Relaxed structures from a DFT study of the aqueous cleavage of the Si-H bond of SiH-H on an edge of a ten-atom cage cut from silicon and capped with H, as on a (100) face (a cluster model of silicon) by F⁻; 3 further explicit waters

They can include metastable forms and fragments. Learned potentials proposed many of the starting structures.

The reactants' complex (1 F, 22 H, 3 O and 10 Si atoms, charge -1, singlet), relaxed in B3LYP-D4 in a continuum of water:
36
pbc="F F F"
Si -0.764 -2.083 -0.286
Si -0.707 -0.565 -2.073
Si -0.734 1.651 -1.304
Si 1.069 2.023 0.152
Si 1.03 0.527 1.959
Si 1.037 -1.681 1.164
Si 3.027 -2.018 -0.037
Si 3.128 -0.531 -1.85
Si 1.289 -0.903 -3.262
Si 3.057 1.675 -1.048
H 4.231 1.926 -0.167
F -3.219 0.502 2.15
O -4.446 0.022 -0.077
O -2.278 -1.49 3.508
O -2.403 2.954 2.291
H -0.644 -3.467 -0.827
H -2.055 -1.993 0.445
H -1.873 -0.799 -2.975
H -0.613 2.57 -2.47
H -2.026 1.95 -0.627
H 1.028 3.427 0.654
H 2.255 0.741 2.781
H -0.149 0.777 2.826
H 0.983 -2.634 2.311
H 3.087 -3.42 -0.536
H 4.201 -1.801 0.855
H 4.395 -0.748 -2.609
H 1.335 -2.295 -3.79
H 1.351 0.028 -4.423
H 3.132 2.627 -2.192
H -3.956 0.213 0.772
H -3.978 0.536 -0.751
H -2.2 -2.225 2.883
H -2.632 -0.73 2.962
H -2.251 3.232 1.376
H -2.706 2.005 2.22

The products' complex (1 F, 22 H, 3 O and 10 Si atoms, charge -1, singlet), relaxed in B3LYP-D4 in a continuum of water:
36
pbc="F F F"
Si 0.98 1.013 -3.634
Si 1.345 -0.889 -2.31
Si -0.715 -1.891 -1.817
Si -1.95 -0.397 -0.491
Si -2.447 1.377 -1.948
Si -0.463 2.486 -2.517
Si 0.563 3.13 -0.512
Si 0.951 1.294 0.905
Si 2.299 -0.227 -0.274
Si -1.048 0.353 1.746
H -2.364 -3.906 1.499
F -0.592 0.871 3.385
O 1.642 0.014 4.745
O 1.325 -2.345 3.245
O -1.047 -1.247 2.352
H 2.274 1.693 -3.932
H 0.386 0.609 -4.941
H 2.27 -1.821 -3.024
H -0.439 -3.162 -1.081
H -1.386 -2.288 -3.092
H -3.28 -1.082 -0.303
H -3.145 0.942 -3.195
H -3.35 2.369 -1.29
H -0.719 3.684 -3.372
H 1.863 3.801 -0.806
H -0.292 4.136 0.183
H 1.824 1.83 1.998
H 3.631 0.4 -0.523
H 2.552 -1.441 0.559
H -2.271 1.208 1.856
H -1.974 -3.845 0.848
H 0.864 0.429 4.321
H 0.477 -1.972 2.904
H 1.919 -2.339 2.479
H -1.363 -1.926 1.739
H 1.682 -0.858 4.294

An intermediate (1 F, 22 H, 3 O and 10 Si atoms, charge -1, singlet), relaxed in B3LYP-D4 in a continuum of water:
36
pbc="F F F"
Si 2.786 -2.317 -1.794
Si 1.79 -0.466 -2.838
Si 1.639 1.279 -1.281
Si 0.369 0.671 0.599
Si 1.332 -1.244 1.558
Si 1.472 -3.01 0.023
Si -0.704 -3.471 -0.718
Si -1.647 -1.49 -1.554
Si -0.396 -1.014 -3.483
Si -1.899 0.332 0.07
H -2.558 1.222 -0.925
F -2.337 1.782 1.363
O -1.364 4.236 1.046
O -1.639 1.489 3.914
O -0.469 4.065 3.735
H 4.159 -1.966 -1.329
H 2.923 -3.434 -2.772
H 2.624 -0.041 -4.001
H 3.005 1.678 -0.832
H 1.031 2.476 -1.932
H 0.565 1.767 1.594
H 2.694 -0.903 2.063
H 0.527 -1.671 2.74
H 2.103 -4.199 0.669
H -1.489 -3.985 0.444
H -0.66 -4.578 -1.72
H -3.004 -1.894 -2.062
H -0.356 -2.145 -4.458
H -0.968 0.155 -4.216
H -2.74 -0.509 0.966
H -1.733 3.32 1.096
H -0.627 4.172 0.419
H -0.985 0.774 3.95
H -1.913 1.534 2.965
H -0.816 3.162 3.904
H -0.715 4.224 2.798

A reactant or product on its own (1 F, 15 H and 10 Si atoms, singlet), relaxed in B3LYP-D4 in a continuum of water:
26
pbc="F F F"
F -0.754 -3.28 1.879
Si 0.058 -1.846 1.924
Si 1.551 -1.776 0.116
Si 2.694 0.276 0.204
Si 1.166 2.051 0.071
Si -0.038 1.891 -1.937
Si -1.201 -0.147 -2.011
Si 0.331 -1.922 -1.885
Si -2.692 -0.261 -0.201
Si -1.504 -0.098 1.818
Si -0.322 1.932 1.881
H 0.779 -1.851 3.225
H 2.516 -2.908 0.225
H 3.473 0.363 1.47
H 3.652 0.344 -0.934
H 1.904 3.347 0.119
H -1 3.023 -2.037
H 0.899 1.978 -3.092
H -1.965 -0.242 -3.289
H -0.391 -3.223 -1.938
H 1.267 -1.865 -3.041
H -3.677 0.852 -0.287
H -3.442 -1.546 -0.24
H -2.432 -0.191 2.981
H -1.295 3.058 1.814
H 0.423 2.041 3.166
